Relaxed structures: Fm-3m KCl(100) on I-42d ZnSnSb2(110)

6 cells of KCl(100) on 2 of ZnSnSb2(110), with [011] along [1-10]; the film is strained by +0.8% and −4.7% in the plane and +0.6% along its normal. The learned potential PET-MAD placed the film on the substrate, for up to three pairs of terminations. DFT then relaxed up to 6 Å on each side of the interface, with the rest of the substrate held and the rest of the film rigid, and the same atoms of each slab alone.

The interface (36 Cl, 36 K, 40 Sb, 20 Sn and 20 Zn atoms), relaxed in r2SCAN+rVV10:
152
Lattice="5.1222 7.2678 0 -10.3122 7.2678 0 0 0 53.76" pbc="T T F"
Sb -9.178 6.548 7.16
Sb -1.461 6.548 7.16
Sb -6.647 10.028 7.201
Sb 1.07 10.028 7.201
Sn -1.621 3.931 7.955
Zn -6.886 7.476 7.962
Zn 0.831 7.476 7.962
Sn -4.216 11.199 7.955
Sb -5.071 6.464 9.547
Sb 2.646 6.464 9.547
Zn -2.51 7.201 9.508
Zn -5.105 14.468 9.508
Sn -5.165 3.642 9.644
Sn 2.552 3.642 9.644
Sb -0.058 2.574 9.807
Sb -2.653 9.842 9.807
Sb -1.382 6.269 11.738
Sb -3.977 13.537 11.738
Zn -1.298 3.634 11.875
Sn -6.454 7.268 11.875
Sn 1.264 7.268 11.875
Zn -3.892 10.902 11.875
Sb -3.798 2.823 11.994
Sb -6.394 10.09 11.994
Sb 0.06 2.823 13.979
Sb -2.535 10.09 13.979
Sn 0 0 14.098
Zn -5.156 3.634 14.098
Zn 2.561 3.634 14.098
Sn -2.595 7.268 14.098
Sb -5.233 6.262 14.217
Sb 2.484 6.262 14.217
Sb -6.531 9.896 16.202
Sb 1.187 9.896 16.202
Sn -1.298 3.634 16.321
Zn -6.454 7.268 16.321
Zn 1.264 7.268 16.321
Sn -3.892 10.902 16.321
Sb -8.955 6.457 16.44
Sb -1.238 6.457 16.44
Sb -5.096 6.457 18.425
Sb 2.621 6.457 18.425
Zn 0 0 18.544
Sn -5.156 3.634 18.544
Sn 2.561 3.634 18.544
Zn -2.595 7.268 18.544
Sb -0.077 2.628 18.662
Sb -2.672 9.896 18.662
Sb -1.374 6.262 20.647
Sb -3.969 13.53 20.647
Zn -1.298 3.634 20.766
Sn -6.454 7.268 20.766
Sn 1.264 7.268 20.766
Zn -3.892 10.902 20.766
Sb -3.798 2.823 20.885
Sb -6.394 10.09 20.885
Sb 0.023 2.833 22.874
Zn 2.511 3.665 22.941
Sb -2.525 10.093 22.857
Sn -0.008 0.013 22.964
Sn -2.574 7.27 22.993
Zn -0.013 10.869 23.029
Sb -5.21 6.246 23.104
Sb 2.474 6.286 23.122
Sb -6.536 9.842 25.004
Sn -1.348 3.638 25.217
Sb 1.15 9.849 25.203
Sn -3.935 10.936 25.156
Sb -8.903 6.484 25.266
Sb -1.197 6.462 25.34
Zn -6.351 7.206 25.264
Zn 1.357 7.205 25.337
Sn 2.265 3.922 26.907
Zn -3.02 7.448 26.907
Zn 4.75 7.476 26.855
Sn -5.458 3.896 27.251
Sb -0.174 2.728 27.631
Sb -5.369 6.652 27.601
Sb -2.892 9.995 27.57
Sb 2.475 6.544 27.67
Cl 0.434 10.495 29.696
K -1.679 3.954 30.742
K 0.838 7.463 30.759
Cl -2.173 6.969 30.92
K -8.612 8.732 30.911
K -6.041 12.433 30.87
Cl -1.328 0.941 31.035
Cl 1.29 4.478 31.034
K -5.18 6.4 30.994
Cl -5.639 9.402 31.014
K -2.672 9.981 31.005
Cl -3.02 12.982 31.04
Cl -1.807 3.943 33.983
K -2.185 6.963 34.039
Cl 0.79 7.616 33.986
K 1.228 4.552 34.063
Cl -5.186 6.327 34.077
K 3.81 8.178 34.071
Cl -8.631 8.791 34.09
K -5.641 9.4 34.073
Cl -2.597 10 34.083
Cl -6.081 12.421 34.077
K -3.099 13.042 34.089
K 0.373 10.596 34.165
K -1.765 3.947 37.2
Cl 1.234 4.553 37.2
K -5.203 6.37 37.2
Cl -2.203 6.975 37.2
K 0.796 7.581 37.2
Cl 3.795 8.187 37.2
K -8.64 8.792 37.2
Cl -5.641 9.398 37.2
K -2.642 10.004 37.2
Cl 0.358 10.609 37.2
K -6.079 12.426 37.2
Cl -3.08 13.032 37.2
Cl -1.765 3.947 40.339
K 1.234 4.553 40.339
Cl -5.203 6.37 40.339
K -2.203 6.975 40.339
Cl 0.796 7.581 40.339
K 3.795 8.187 40.339
Cl -8.64 8.792 40.339
K -5.641 9.398 40.339
Cl -2.642 10.004 40.339
K 0.358 10.609 40.339
Cl -6.079 12.426 40.339
K -3.08 13.032 40.339
K -1.758 3.954 43.474
Cl 1.239 4.559 43.474
K -5.196 6.377 43.474
Cl -2.199 6.982 43.474
K 0.803 7.588 43.474
Cl 3.8 8.193 43.474
K -8.633 8.799 43.474
Cl -5.636 9.405 43.474
K -2.635 10.01 43.474
Cl 0.362 10.616 43.474
K -6.072 12.433 43.474
Cl -3.075 13.039 43.474
Cl -1.766 3.953 46.606
K 1.234 4.558 46.582
Cl -5.203 6.375 46.606
K -2.204 6.98 46.582
Cl 0.795 7.587 46.606
K 3.795 8.191 46.582
Cl -8.641 8.798 46.606
K -5.641 9.403 46.582
Cl -2.642 10.009 46.606
K 0.357 10.614 46.582
Cl -6.08 12.432 46.606
K -3.08 13.037 46.582

The strained slab of Fm-3m KCl(100) alone (36 Cl and 36 K atoms), relaxed in r2SCAN+rVV10:
72
Lattice="5.1222 7.2678 0 -10.3122 7.2678 0 0 0 28.8" pbc="T T F"
K -1.766 3.954 6.581
Cl 1.235 4.561 6.564
K -5.199 6.374 6.597
Cl -2.203 6.983 6.565
K 0.797 7.589 6.582
Cl 3.8 8.192 6.569
K -8.635 8.797 6.601
Cl -5.636 9.403 6.57
K -2.638 10.011 6.608
Cl 0.362 10.613 6.562
K -6.074 12.433 6.592
Cl -3.077 13.039 6.574
Cl -1.769 3.954 9.697
K 1.226 4.562 9.697
Cl -5.208 6.378 9.701
K -2.204 6.979 9.695
Cl 0.792 7.587 9.697
K 3.793 8.192 9.703
Cl -8.643 8.801 9.705
K -5.643 9.405 9.7
Cl -2.647 10.01 9.705
K 0.356 10.615 9.695
Cl -6.085 12.432 9.701
K -3.087 13.04 9.699
K -1.77 3.953 12.831
Cl 1.23 4.558 12.831
K -5.207 6.375 12.831
Cl -2.208 6.981 12.831
K 0.791 7.587 12.831
Cl 3.791 8.192 12.831
K -8.644 8.798 12.831
Cl -5.645 9.403 12.831
K -2.646 10.009 12.831
Cl 0.353 10.615 12.831
K -6.083 12.432 12.831
Cl -3.084 13.037 12.831
Cl -1.77 3.953 15.97
K 1.23 4.558 15.97
Cl -5.207 6.375 15.97
K -2.208 6.981 15.97
Cl 0.791 7.587 15.97
K 3.791 8.192 15.97
Cl -8.644 8.798 15.97
K -5.645 9.403 15.97
Cl -2.646 10.009 15.97
K 0.353 10.615 15.97
Cl -6.083 12.432 15.97
K -3.084 13.037 15.97
K -1.762 3.96 19.105
Cl 1.235 4.565 19.105
K -5.2 6.382 19.105
Cl -2.203 6.988 19.105
K 0.799 7.593 19.105
Cl 3.796 8.199 19.105
K -8.637 8.805 19.105
Cl -5.64 9.41 19.105
K -2.639 10.016 19.105
Cl 0.358 10.621 19.105
K -6.076 12.439 19.105
Cl -3.079 13.044 19.105
Cl -1.77 3.958 22.238
K 1.23 4.563 22.214
Cl -5.208 6.381 22.238
K -2.208 6.986 22.214
Cl 0.791 7.592 22.238
K 3.791 8.197 22.214
Cl -8.645 8.803 22.238
K -5.645 9.408 22.214
Cl -2.646 10.015 22.238
K 0.353 10.62 22.214
Cl -6.084 12.437 22.238
K -3.084 13.042 22.214
